Relaxed structures from a DFT study of Co substituting for Al at the coincidence interface of CoAl(110) with Si-terminated 3C-SiC(111)

They can include metastable forms and reference structures, such as a clean host or a free molecule. Learned potentials proposed many of the starting structures, and made any amorphous part.

A slab (Al55C44Co57Si44, net moment 5.3 μB), relaxed in r2SCAN with the first 38 atoms held:
200
Lattice="0 7.9847 0 -11.2921 0 0 0 0 35.11" pbc="T T F"
Si -11.187 0.045 14.008
Si -6.07 1.523 14.032
Si -9.134 2.209 14.029
Si -0.865 2.932 14.034
Si -3.974 3.649 14.024
Si -7.078 4.422 14.046
Si -10.122 5.13 14.016
Si -8.123 7.303 14.042
Si -2.944 0.818 14.053
Si -1.914 5.816 14.061
Si -5.025 6.6 14.153
C -10.834 1.752 14.62
C -8.781 3.946 14.565
C -4.68 0.401 14.7
C -7.77 1.037 14.666
C -2.584 2.525 14.655
C -5.688 3.203 14.692
C -0.515 4.695 14.684
C -6.773 6.158 14.713
C -9.86 6.859 14.686
C -1.639 7.537 14.672
C -3.655 5.357 14.825
Co -10.761 5.861 16.419
Co -2.365 6.054 16.444
Co -5.13 1.89 16.463
Al -9.284 3.845 16.522
Al -6.524 7.85 16.493
Al -9.372 7.861 16.482
Al -0.927 0.012 16.556
Co -7.895 1.794 16.568
Co -10.766 1.88 16.614
Co -2.351 2.011 16.609
Al -6.412 3.842 16.59
Al -0.85 3.897 16.56
Al -3.637 3.96 16.584
Co -7.697 5.817 16.551
Co -5.023 5.9 16.621
Al -3.747 7.962 16.569
Si -2.924 0.62 6.511
Si -5.999 1.348 6.518
Si -9.079 2.069 6.507
Si -0.871 2.796 6.5
Si -3.949 3.527 6.508
Si -7.025 4.251 6.507
Si -10.113 4.975 6.502
Si -1.899 5.706 6.507
Si -4.978 6.436 6.508
Si -8.06 7.16 6.51
Si -11.139 7.878 6.507
C -4.64 0.17 7.129
C -7.718 0.895 7.124
C -10.801 1.618 7.106
C -2.589 2.346 7.112
C -5.665 3.075 7.122
C -8.747 3.799 7.106
C -0.54 4.52 7.108
C -3.618 5.253 7.114
C -6.697 5.979 7.112
C -9.778 6.697 7.113
C -1.565 7.426 7.122
Si -4.648 0.194 9.027
Si -7.725 0.918 9.021
Si -10.808 1.645 9.005
Si -2.596 2.373 9.009
Si -5.672 3.103 9.018
Si -8.752 3.823 9.004
Si -0.545 4.545 9.004
Si -3.622 5.279 9.015
Si -6.699 6.002 9.013
Si -9.784 6.722 9.011
Si -1.574 7.452 9.02
C -9.448 0.458 9.627
C -1.235 1.192 9.628
C -4.311 1.918 9.639
C -7.389 2.644 9.632
C -10.47 3.367 9.62
C -2.262 4.094 9.629
C -5.336 4.826 9.645
C -8.417 5.543 9.63
C -0.215 6.265 9.629
C -3.29 6.996 9.656
C -6.363 7.716 9.654
Si -9.457 0.485 11.516
Si -1.238 1.219 11.519
Si -4.317 1.936 11.529
Si -7.396 2.664 11.522
Si -10.47 3.388 11.512
Si -2.259 4.11 11.518
Si -5.338 4.851 11.542
Si -8.423 5.565 11.52
Si -0.22 6.284 11.519
Si -3.295 7.017 11.558
Si -6.369 7.739 11.553
C -11.182 0.022 12.125
C -6.035 1.481 12.146
C -9.109 2.202 12.125
C -0.894 2.944 12.133
C -3.977 3.663 12.147
C -10.143 5.116 12.128
C -2.951 0.763 12.156
C -7.049 4.39 12.153
C -1.941 5.821 12.166
C -5.005 6.561 12.222
C -8.1 7.285 12.153
Al -9.324 1.876 18.529
Al -6.497 1.877 18.535
Co -10.737 3.902 18.526
Co -7.899 3.866 18.518
Al -9.325 5.871 18.472
Al -0.866 5.914 18.485
Co -7.919 7.843 18.523
Co -10.74 7.869 18.529
Co -5.119 7.89 18.543
Co -2.288 7.928 18.542
Al -3.709 1.912 18.557
Al -0.867 1.917 18.556
Co -5.059 3.892 18.567
Co -2.269 3.93 18.559
Al -6.483 5.871 18.589
Al -3.666 5.921 18.578
Co -10.735 1.899 20.541
Co -7.923 1.893 20.536
Al -9.326 3.89 20.527
Al -6.504 3.887 20.547
Al -0.852 3.903 20.537
Co -10.735 5.889 20.515
Co -7.92 5.874 20.538
Co -2.264 5.905 20.543
Al -9.326 7.876 20.524
Al -6.514 7.881 20.543
Al -0.855 7.89 20.533
Co -5.098 1.898 20.552
Co -2.264 1.903 20.557
Al -3.674 3.9 20.56
Co -5.089 5.892 20.57
Al -3.687 7.894 20.551
Al -9.328 1.897 22.543
Al -0.851 1.897 22.546
Co -10.735 3.898 22.531
Co -7.918 3.89 22.538
Co -2.265 3.895 22.542
Al -9.326 5.887 22.544
Al -6.51 5.887 22.549
Al -0.853 5.892 22.542
Co -10.736 7.882 22.528
Co -7.919 7.886 22.532
Co -5.095 7.89 22.547
Co -2.266 7.886 22.541
Al -6.511 1.896 22.552
Al -3.68 1.897 22.556
Co -5.094 3.889 22.55
Al -3.678 5.892 22.558
Co -10.737 1.897 24.541
Co -7.918 1.895 24.543
Co -2.265 1.897 24.539
Al -9.33 3.892 24.542
Al -6.508 3.894 24.548
Al -0.854 3.896 24.545
Co -10.741 5.89 24.537
Co -2.261 5.888 24.536
Al -9.331 7.886 24.541
Al -6.506 7.884 24.548
Al -3.675 7.884 24.55
Al -0.855 7.883 24.543
Co -5.094 1.897 24.556
Al -3.675 3.894 24.551
Co -7.91 5.892 24.556
Co -5.1 5.889 24.556
Co -10.739 3.89 26.517
Co -7.909 3.913 26.532
Co -5.103 3.92 26.517
Co -2.261 3.887 26.52
Co -10.74 7.888 26.517
Co -7.908 7.864 26.533
Co -5.102 7.856 26.516
Co -2.262 7.889 26.519
Al -9.323 1.896 26.585
Al -6.508 1.896 26.579
Al -3.679 1.896 26.578
Al -0.853 1.896 26.584
Al -9.353 5.889 26.568
Co -6.541 5.887 26.564
Al -3.667 5.888 26.571
Al -0.858 5.888 26.582
Co -7.891 5.888 28.51
Co -5.083 5.887 28.517
Co -10.732 1.896 28.568
Co -7.914 1.896 28.58
Co -5.086 1.896 28.552
Co -2.266 1.895 28.564
Al -9.331 3.894 28.602
Al -6.487 3.89 28.599
Al -3.674 3.896 28.604
Al -0.854 3.889 28.598
Co -10.735 5.888 28.57
Co -2.259 5.889 28.576
Al -9.331 7.883 28.602
Al -6.487 7.887 28.599
Al -3.675 7.88 28.604
Al -0.854 7.887 28.598

A slab (Al55C44Co57Si44, net moment 6.6 μB), relaxed in r2SCAN with the first 38 atoms held:
200
Lattice="0 7.9847 0 -11.2921 0 0 0 0 35.11" pbc="T T F"
Si -11.187 0.045 14.008
Si -6.07 1.523 14.032
Si -9.134 2.209 14.029
Si -0.865 2.932 14.034
Si -3.974 3.649 14.024
Si -7.078 4.422 14.046
Si -10.122 5.13 14.016
Si -8.123 7.303 14.042
Si -2.944 0.818 14.053
Si -1.914 5.816 14.061
Si -5.025 6.6 14.153
C -10.834 1.752 14.62
C -8.781 3.946 14.565
C -4.68 0.401 14.7
C -7.77 1.037 14.666
C -2.584 2.525 14.655
C -5.688 3.203 14.692
C -0.515 4.695 14.684
C -6.773 6.158 14.713
C -9.86 6.859 14.686
C -1.639 7.537 14.672
C -3.655 5.357 14.825
Co -10.761 5.861 16.419
Co -2.365 6.054 16.444
Co -5.13 1.89 16.463
Al -9.284 3.845 16.522
Al -6.524 7.85 16.493
Al -9.372 7.861 16.482
Al -0.927 0.012 16.556
Co -7.895 1.794 16.568
Co -10.766 1.88 16.614
Co -2.351 2.011 16.609
Al -6.412 3.842 16.59
Al -0.85 3.897 16.56
Al -3.637 3.96 16.584
Co -7.697 5.817 16.551
Co -5.023 5.9 16.621
Al -3.747 7.962 16.569
Si -2.928 0.618 6.514
Si -5.999 1.347 6.52
Si -9.077 2.068 6.508
Si -0.87 2.793 6.502
Si -3.948 3.526 6.508
Si -7.023 4.25 6.508
Si -10.111 4.974 6.499
Si -1.896 5.708 6.504
Si -4.977 6.436 6.509
Si -8.056 7.156 6.509
Si -11.141 7.878 6.506
C -4.642 0.169 7.134
C -7.717 0.893 7.125
C -10.799 1.618 7.109
C -2.589 2.346 7.112
C -5.664 3.075 7.123
C -8.746 3.798 7.106
C -0.539 4.52 7.105
C -3.616 5.254 7.112
C -6.695 5.976 7.115
C -9.778 6.698 7.107
C -1.566 7.429 7.123
Si -4.649 0.193 9.03
Si -7.725 0.917 9.022
Si -10.808 1.645 9.006
Si -2.596 2.373 9.009
Si -5.671 3.102 9.019
Si -8.752 3.822 9.004
Si -0.544 4.545 9.002
Si -3.621 5.279 9.014
Si -6.699 6.001 9.015
Si -9.785 6.722 9.007
Si -1.575 7.453 9.019
C -9.448 0.458 9.627
C -1.235 1.193 9.63
C -4.311 1.918 9.64
C -7.388 2.644 9.632
C -10.47 3.367 9.62
C -2.262 4.094 9.628
C -5.335 4.826 9.645
C -8.418 5.543 9.629
C -0.215 6.265 9.628
C -3.29 6.996 9.658
C -6.364 7.716 9.656
Si -9.457 0.485 11.516
Si -1.238 1.219 11.519
Si -4.317 1.936 11.529
Si -7.396 2.664 11.522
Si -10.47 3.388 11.512
Si -2.259 4.11 11.518
Si -5.337 4.85 11.542
Si -8.424 5.565 11.52
Si -0.22 6.284 11.518
Si -3.295 7.017 11.558
Si -6.37 7.739 11.554
C -11.182 0.021 12.125
C -6.035 1.481 12.146
C -9.109 2.201 12.125
C -0.894 2.944 12.133
C -3.977 3.663 12.147
C -10.144 5.115 12.128
C -2.952 0.763 12.157
C -7.049 4.39 12.152
C -1.941 5.821 12.167
C -5.005 6.56 12.222
C -8.101 7.285 12.154
Al -9.323 1.878 18.528
Al -6.499 1.88 18.536
Co -10.734 3.903 18.527
Co -7.9 3.87 18.518
Al -9.325 5.873 18.476
Al -0.863 5.918 18.489
Co -7.92 7.843 18.526
Co -10.741 7.873 18.526
Co -5.119 7.893 18.54
Co -2.287 7.929 18.543
Al -3.71 1.915 18.557
Al -0.866 1.918 18.555
Co -5.063 3.895 18.568
Co -2.268 3.935 18.56
Al -6.486 5.873 18.593
Al -3.666 5.924 18.581
Co -10.735 1.901 20.544
Co -7.921 1.899 20.538
Al -9.326 3.896 20.53
Al -6.505 3.892 20.55
Al -0.85 3.909 20.542
Co -10.735 5.895 20.518
Co -7.927 5.876 20.54
Co -2.256 5.907 20.544
Al -9.326 7.879 20.526
Al -6.516 7.884 20.546
Al -0.855 7.892 20.535
Co -5.098 1.9 20.552
Co -2.266 1.908 20.556
Al -3.674 3.905 20.563
Co -5.09 5.9 20.576
Al -3.684 7.898 20.553
Al -9.327 1.902 22.548
Co -10.737 3.902 22.538
Co -7.921 3.899 22.543
Co -2.262 3.902 22.548
Al -9.33 5.893 22.544
Al -0.85 5.897 22.548
Co -10.736 7.89 22.535
Co -7.921 7.889 22.535
Co -2.263 7.888 22.546
Al -6.511 1.901 22.554
Al -3.678 1.902 22.558
Al -0.853 1.903 22.553
Co -5.092 3.893 22.554
Al -6.51 5.893 22.555
Al -3.675 5.897 22.559
Co -5.094 7.897 22.551
Co -10.737 1.901 24.547
Co -7.92 1.906 24.546
Co -2.264 1.903 24.547
Al -6.513 3.899 24.545
Co -10.737 5.899 24.547
Co -7.921 5.894 24.547
Co -2.263 5.893 24.549
Al -9.329 7.892 24.547
Al -6.51 7.891 24.547
Al -3.673 7.89 24.55
Co -5.093 1.902 24.555
Al -9.332 3.9 24.551
Al -3.673 3.899 24.556
Al -0.851 3.9 24.559
Co -5.092 5.894 24.551
Al -0.854 7.891 24.552
Co -10.731 3.899 26.532
Co -5.102 3.897 26.546
Co -2.265 3.896 26.532
Co -10.738 7.892 26.534
Co -7.924 7.894 26.515
Co -5.081 7.888 26.515
Co -2.262 7.893 26.526
Al -9.338 1.897 26.592
Al -6.51 1.882 26.573
Al -3.666 1.896 26.586
Al -0.853 1.906 26.596
Co -7.92 3.897 26.553
Al -9.337 5.901 26.591
Al -6.511 5.913 26.572
Al -3.664 5.898 26.584
Al -0.854 5.891 26.595
Co -6.535 3.9 28.435
Co -10.736 1.914 28.586
Co -7.879 1.915 28.586
Co -5.116 1.906 28.563
Co -2.271 1.895 28.582
Al -9.312 3.899 28.635
Al -3.688 3.899 28.62
Al -0.865 3.899 28.605
Co -10.736 5.884 28.586
Co -7.881 5.883 28.584
Co -5.115 5.89 28.561
Co -2.271 5.903 28.579
Al -9.33 7.892 28.609
Al -6.5 7.89 28.584
Al -3.682 7.89 28.604
Al -0.851 7.891 28.618

A slab (Al55C44Co57Si44, net moment 3.4 μB), relaxed in r2SCAN with the first 38 atoms held:
200
Lattice="0 7.9847 0 -11.2921 0 0 0 0 35.11" pbc="T T F"
Si -11.187 0.045 14.008
Si -6.07 1.523 14.032
Si -9.134 2.209 14.029
Si -0.865 2.932 14.034
Si -3.974 3.649 14.024
Si -7.078 4.422 14.046
Si -10.122 5.13 14.016
Si -8.123 7.303 14.042
Si -2.944 0.818 14.053
Si -1.914 5.816 14.061
Si -5.025 6.6 14.153
C -10.834 1.752 14.62
C -8.781 3.946 14.565
C -4.68 0.401 14.7
C -7.77 1.037 14.666
C -2.584 2.525 14.655
C -5.688 3.203 14.692
C -0.515 4.695 14.684
C -6.773 6.158 14.713
C -9.86 6.859 14.686
C -1.639 7.537 14.672
C -3.655 5.357 14.825
Co -10.761 5.861 16.419
Co -2.365 6.054 16.444
Co -5.13 1.89 16.463
Al -9.284 3.845 16.522
Al -6.524 7.85 16.493
Al -9.372 7.861 16.482
Al -0.927 0.012 16.556
Co -7.895 1.794 16.568
Co -10.766 1.88 16.614
Co -2.351 2.011 16.609
Al -6.412 3.842 16.59
Al -0.85 3.897 16.56
Al -3.637 3.96 16.584
Co -7.697 5.817 16.551
Co -5.023 5.9 16.621
Al -3.747 7.962 16.569
Co -5.67 3.1 5.03
Si -2.927 0.622 6.488
Si -5.972 1.408 6.549
Si -9.065 2.082 6.489
Si -0.871 2.793 6.5
Si -3.978 3.491 6.499
Si -7.022 4.227 6.483
Si -10.103 4.972 6.502
Si -1.896 5.701 6.499
Si -4.984 6.411 6.506
Si -8.047 7.151 6.504
Si -11.138 7.877 6.498
C -4.65 0.164 7.095
C -7.699 0.898 7.093
C -10.791 1.619 7.092
C -2.59 2.342 7.106
C -8.746 3.8 7.114
C -0.536 4.52 7.1
C -3.615 5.236 7.092
C -6.699 5.965 7.11
C -9.773 6.701 7.102
C -1.568 7.427 7.107
C -5.666 3.09 7.264
Si -4.651 0.196 9.018
Si -7.718 0.924 9.013
Si -10.805 1.647 8.995
Si -2.599 2.372 9.006
Si -8.751 3.823 9.007
Si -0.544 4.544 8.999
Si -3.623 5.273 9.005
Si -6.699 5.997 9.011
Si -9.782 6.723 9.003
Si -1.574 7.454 9.007
Si -5.674 3.111 9.081
C -9.443 0.461 9.614
C -1.233 1.192 9.621
C -10.47 3.367 9.619
C -2.262 4.093 9.624
C -8.417 5.544 9.631
C -0.215 6.266 9.622
C -3.291 6.996 9.64
C -6.364 7.717 9.646
C -4.307 1.912 9.656
C -7.396 2.643 9.653
C -5.332 4.838 9.668
Si -9.455 0.486 11.51
Si -1.236 1.218 11.514
Si -4.312 1.931 11.537
Si -7.402 2.663 11.532
Si -10.471 3.388 11.511
Si -2.26 4.11 11.516
Si -8.424 5.565 11.52
Si -0.22 6.284 11.514
Si -6.369 7.741 11.55
Si -5.336 4.857 11.552
Si -3.295 7.018 11.551
C -11.18 0.021 12.121
C -6.035 1.481 12.149
C -9.114 2.201 12.129
C -0.895 2.944 12.132
C -3.976 3.663 12.149
C -10.144 5.116 12.127
C -2.947 0.76 12.158
C -7.049 4.391 12.156
C -1.941 5.822 12.162
C -5.003 6.566 12.225
C -8.1 7.287 12.151
Al -9.325 1.876 18.53
Al -6.496 1.878 18.535
Co -10.736 3.902 18.527
Co -7.899 3.865 18.52
Al -9.324 5.871 18.473
Al -0.866 5.914 18.485
Co -7.92 7.844 18.523
Co -10.74 7.869 18.529
Co -5.119 7.89 18.541
Co -2.287 7.928 18.541
Al -3.709 1.913 18.556
Al -0.867 1.917 18.556
Co -5.059 3.893 18.567
Co -2.268 3.93 18.559
Al -6.483 5.87 18.589
Al -3.665 5.921 18.578
Co -10.734 1.9 20.542
Co -7.923 1.893 20.538
Co -5.098 1.897 20.549
Al -9.325 3.891 20.53
Al -0.852 3.903 20.541
Co -10.736 5.889 20.515
Co -7.92 5.875 20.538
Co -2.262 5.904 20.541
Al -9.327 7.877 20.524
Al -6.513 7.88 20.542
Al -3.685 7.894 20.549
Al -0.855 7.89 20.532
Co -2.264 1.904 20.556
Al -6.502 3.888 20.551
Al -3.674 3.901 20.562
Co -5.088 5.893 20.567
Al -9.328 1.899 22.544
Al -0.853 1.899 22.548
Co -10.734 3.897 22.538
Co -7.918 3.892 22.547
Co -2.266 3.897 22.547
Al -9.329 5.886 22.539
Al -6.506 5.885 22.547
Al -0.853 5.892 22.541
Co -10.738 7.884 22.529
Co -7.92 7.884 22.53
Co -5.092 7.89 22.541
Co -2.264 7.885 22.541
Al -6.508 1.899 22.55
Al -3.679 1.9 22.555
Co -5.093 3.89 22.554
Al -3.676 5.891 22.552
Co -10.737 1.899 24.541
Co -7.917 1.897 24.537
Co -5.092 1.898 24.545
Co -2.268 1.9 24.541
Al -0.854 3.894 24.547
Co -10.738 5.889 24.538
Co -7.921 5.891 24.529
Co -5.09 5.889 24.533
Co -2.263 5.887 24.538
Al -9.333 7.886 24.538
Al -6.505 7.886 24.536
Al -3.675 7.886 24.542
Al -9.315 3.894 24.569
Al -6.506 3.893 24.575
Al -3.691 3.894 24.573
Al -0.855 7.886 24.551
Al -6.504 1.901 26.541
Co -10.752 3.894 26.527
Co -2.252 3.893 26.528
Al -6.506 5.887 26.52
Co -10.727 7.888 26.531
Co -7.926 7.881 26.52
Co -5.083 7.876 26.518
Co -2.277 7.887 26.531
Al -9.338 1.904 26.576
Al -3.668 1.903 26.576
Al -0.857 1.892 26.584
Co -7.908 3.902 26.617
Co -5.1 3.903 26.617
Al -9.347 5.886 26.565
Al -3.657 5.885 26.565
Al -0.856 5.896 26.585
Co -7.857 1.97 28.534
Co -5.149 1.971 28.533
Co -7.86 5.801 28.525
Co -5.147 5.8 28.523
Co -10.746 1.888 28.573
Co -2.26 1.887 28.572
Al -9.379 3.884 28.613
Al -3.625 3.884 28.614
Al -0.857 3.898 28.611
Co -10.731 5.902 28.574
Co -2.274 5.902 28.573
Al -9.294 7.9 28.597
Al -6.503 7.875 28.57
Al -3.711 7.898 28.595
Al -0.857 7.883 28.61

A slab (Al55C44Co57Si44, net moment 21.5 μB), relaxed in r2SCAN with the first 38 atoms held:
200
Lattice="0 7.9847 0 -11.2921 0 0 0 0 35.11" pbc="T T F"
Si -11.187 0.045 14.008
Si -6.07 1.523 14.032
Si -9.134 2.209 14.029
Si -0.865 2.932 14.034
Si -3.974 3.649 14.024
Si -7.078 4.422 14.046
Si -10.122 5.13 14.016
Si -8.123 7.303 14.042
Si -2.944 0.818 14.053
Si -1.914 5.816 14.061
Si -5.025 6.6 14.153
C -10.834 1.752 14.62
C -8.781 3.946 14.565
C -4.68 0.401 14.7
C -7.77 1.037 14.666
C -2.584 2.525 14.655
C -5.688 3.203 14.692
C -0.515 4.695 14.684
C -6.773 6.158 14.713
C -9.86 6.859 14.686
C -1.639 7.537 14.672
C -3.655 5.357 14.825
Co -10.761 5.861 16.419
Co -2.365 6.054 16.444
Co -5.13 1.89 16.463
Al -9.284 3.845 16.522
Al -6.524 7.85 16.493
Al -9.372 7.861 16.482
Al -0.927 0.012 16.556
Co -7.895 1.794 16.568
Co -10.766 1.88 16.614
Co -2.351 2.011 16.609
Al -6.412 3.842 16.59
Al -0.85 3.897 16.56
Al -3.637 3.96 16.584
Co -7.697 5.817 16.551
Co -5.023 5.9 16.621
Al -3.747 7.962 16.569
Si -2.93 0.623 6.511
Si -6.002 1.349 6.516
Si -9.082 2.074 6.506
Si -0.874 2.8 6.498
Si -3.952 3.532 6.507
Si -7.025 4.253 6.504
Si -10.11 4.979 6.496
Si -1.903 5.707 6.505
Si -4.975 6.431 6.511
Si -8.055 7.153 6.512
Si -11.146 7.88 6.507
C -4.644 0.167 7.13
C -7.721 0.892 7.121
C -10.804 1.619 7.107
C -2.592 2.347 7.111
C -5.667 3.073 7.12
C -8.747 3.799 7.106
C -0.538 4.524 7.103
C -3.617 5.251 7.123
C -6.693 5.975 7.118
C -9.779 6.702 7.111
C -1.571 7.427 7.122
Si -4.648 0.192 9.028
Si -7.726 0.917 9.019
Si -10.808 1.644 9.005
Si -2.596 2.372 9.009
Si -5.671 3.101 9.019
Si -8.752 3.821 9.005
Si -0.543 4.546 9.002
Si -3.621 5.277 9.021
Si -6.698 6 9.017
Si -9.785 6.724 9.008
Si -1.575 7.452 9.019
C -9.448 0.459 9.626
C -1.235 1.192 9.628
C -4.311 1.917 9.638
C -7.388 2.643 9.631
C -10.47 3.367 9.619
C -2.26 4.093 9.629
C -5.336 4.824 9.647
C -8.418 5.542 9.63
C -0.215 6.265 9.629
C -3.29 6.995 9.658
C -6.363 7.717 9.654
Si -9.457 0.486 11.515
Si -1.238 1.219 11.519
Si -4.316 1.936 11.529
Si -7.396 2.664 11.522
Si -10.47 3.388 11.511
Si -2.258 4.11 11.518
Si -5.338 4.85 11.543
Si -8.424 5.565 11.52
Si -0.22 6.284 11.518
Si -3.295 7.018 11.559
Si -6.369 7.739 11.553
C -11.182 0.022 12.124
C -6.035 1.481 12.146
C -9.109 2.202 12.124
C -0.893 2.944 12.133
C -3.976 3.663 12.147
C -10.144 5.116 12.127
C -2.951 0.763 12.156
C -7.049 4.39 12.152
C -1.941 5.821 12.166
C -5.005 6.56 12.222
C -8.101 7.285 12.153
Al -9.325 1.876 18.529
Al -6.498 1.878 18.535
Co -10.737 3.902 18.525
Co -7.899 3.866 18.518
Al -9.325 5.871 18.471
Al -0.866 5.914 18.485
Co -7.92 7.843 18.523
Co -10.74 7.869 18.529
Co -5.12 7.89 18.544
Co -2.288 7.928 18.542
Al -3.709 1.912 18.557
Al -0.867 1.917 18.556
Co -5.06 3.893 18.567
Co -2.269 3.93 18.559
Al -6.484 5.871 18.589
Al -3.665 5.921 18.577
Co -10.735 1.899 20.541
Co -7.925 1.893 20.535
Al -9.326 3.891 20.525
Al -6.505 3.887 20.546
Al -0.851 3.904 20.536
Co -10.736 5.889 20.515
Co -7.92 5.875 20.537
Co -2.265 5.905 20.543
Al -9.327 7.877 20.523
Al -6.515 7.881 20.542
Al -3.688 7.895 20.55
Al -0.854 7.89 20.532
Co -5.099 1.898 20.551
Co -2.264 1.903 20.556
Al -3.675 3.9 20.559
Co -5.089 5.892 20.57
Al -9.328 1.898 22.541
Al -6.513 1.897 22.549
Al -0.852 1.898 22.545
Co -10.735 3.898 22.53
Co -7.919 3.89 22.536
Co -5.096 3.887 22.549
Co -2.266 3.896 22.541
Al -9.326 5.888 22.542
Al -6.512 5.888 22.547
Al -0.852 5.892 22.538
Co -10.736 7.883 22.527
Co -7.92 7.887 22.53
Co -5.097 7.893 22.546
Co -2.267 7.886 22.54
Al -3.68 1.898 22.553
Al -3.68 5.893 22.557
Co -10.736 1.897 24.54
Co -7.918 1.896 24.543
Co -2.268 1.898 24.539
Al -9.329 3.894 24.541
Al -6.513 3.897 24.544
Al -3.676 3.896 24.546
Al -0.853 3.896 24.542
Co -10.742 5.89 24.534
Co -2.259 5.889 24.532
Al -9.331 7.886 24.54
Al -6.512 7.883 24.544
Al -3.676 7.884 24.544
Al -0.854 7.884 24.54
Co -5.096 1.897 24.554
Co -7.914 5.892 24.552
Co -5.107 5.89 24.552
Co -10.741 3.89 26.514
Co -7.907 3.919 26.53
Co -5.107 3.914 26.519
Co -2.263 3.888 26.514
Co -10.741 7.889 26.513
Co -7.907 7.861 26.531
Co -5.107 7.865 26.519
Co -2.263 7.891 26.513
Al -9.323 1.898 26.581
Al -6.514 1.897 26.583
Al -3.679 1.897 26.577
Al -0.854 1.897 26.579
Al -9.352 5.89 26.561
Co -6.517 5.89 26.581
Al -3.659 5.89 26.551
Al -0.856 5.89 26.574
Co -5.087 1.897 28.538
Co -7.895 5.89 28.496
Co -5.109 5.889 28.469
Co -2.276 5.89 28.547
Co -10.737 1.898 28.564
Co -7.918 1.898 28.568
Co -2.27 1.896 28.551
Al -9.333 3.893 28.6
Al -6.499 3.877 28.593
Al -3.675 3.891 28.579
Al -0.861 3.894 28.596
Co -10.737 5.889 28.564
Al -9.333 7.886 28.601
Al -6.499 7.902 28.592
Al -3.676 7.888 28.579
Al -0.86 7.885 28.597
